Relaxed crystal structures

PtZrS4 (P-3m1), relaxed in r2SCAN+rVV10:
{"group": "P-3m1", "cell": {"a": 3.601, "c": 11.071}, "sites": [["Zr", "1a", 0, 0, 0], ["Pt", "1b", 0, 0, 0.5], ["S", "2d", "1/3", "2/3", 0.1335], ["S", "2d", "1/3", "2/3", 0.6085]]}

Zr2Sb2S7 (P-3m1), relaxed in r2SCAN+rVV10:
{"group": "P-3m1", "cell": {"a": 3.757, "c": 21.273}, "sites": [["Zr", "2c", 0, 0, 0.3638], ["Sb", "2d", "1/3", "2/3", 0.0876], ["S", "1a", 0, 0, 0], ["S", "2d", "1/3", "2/3", 0.8424], ["S", "2d", "1/3", "2/3", 0.2978], ["S", "2d", "1/3", "2/3", 0.5702]]}

Bi2Zr2S7 (R-3m), relaxed in r2SCAN+rVV10:
{"group": "R-3m", "cell": {"a": 3.808, "c": 64.118}, "sites": [["Zr", "6c", 0, 0, 0.4551], ["Bi", "6c", 0, 0, 0.3637], ["S", "3a", 0, 0, 0], ["S", "6c", 0, 0, 0.2789], ["S", "6c", 0, 0, 0.1003], ["S", "6c", 0, 0, 0.19]]}

Zr2Sn2S7 (R-3m), relaxed in r2SCAN+rVV10:
{"group": "R-3m", "cell": {"a": 3.733, "c": 62.799}, "sites": [["Zr", "6c", 0, 0, 0.4538], ["Sn", "6c", 0, 0, 0.3614], ["S", "3a", 0, 0, 0], ["S", "6c", 0, 0, 0.2828], ["S", "6c", 0, 0, 0.0978], ["S", "6c", 0, 0, 0.1904]]}

Zr2Sb2S7 (C2/m), relaxed in r2SCAN+rVV10:
{"group": "C2/m", "cell": {"a": 12.588, "b": 3.774, "c": 11.609, "beta": 97.58}, "sites": [["Zr", "4i", 0.7773, 0, 0.6375], ["Sb", "4i", 0.359, 0, 0.9082], ["S", "2a", 0, 0, 0], ["S", "4i", 0.7136, 0, 0.8338], ["S", "4i", 0.4159, 0, 0.7099], ["S", "4i", 0.1493, 0, 0.56]]}

ZrSn3S6 (Pm), relaxed in r2SCAN+rVV10:
{"group": "Pm", "cell": {"a": 6.554, "b": 3.701, "c": 10.418, "beta": 92.2}, "sites": [["Zr", "1a", 0.917, 0, 0.153], ["Sn", "1b", 0.0961, 0.5, 0.8672], ["Sn", "1b", 0.7209, 0.5, 0.4209], ["Sn", "1a", 0.2963, 0, 0.5887], ["S", "1b", 0.7773, 0.5, 0.0013], ["S", "1a", 0.2411, 0, 1.0128], ["S", "1b", 0.0657, 0.5, 0.3036], ["S", "1a", 0.9546, 0, 0.7116], ["S", "1a", 0.5839, 0, 0.2679], ["S", "1b", 0.4259, 0.5, 0.7421]]}
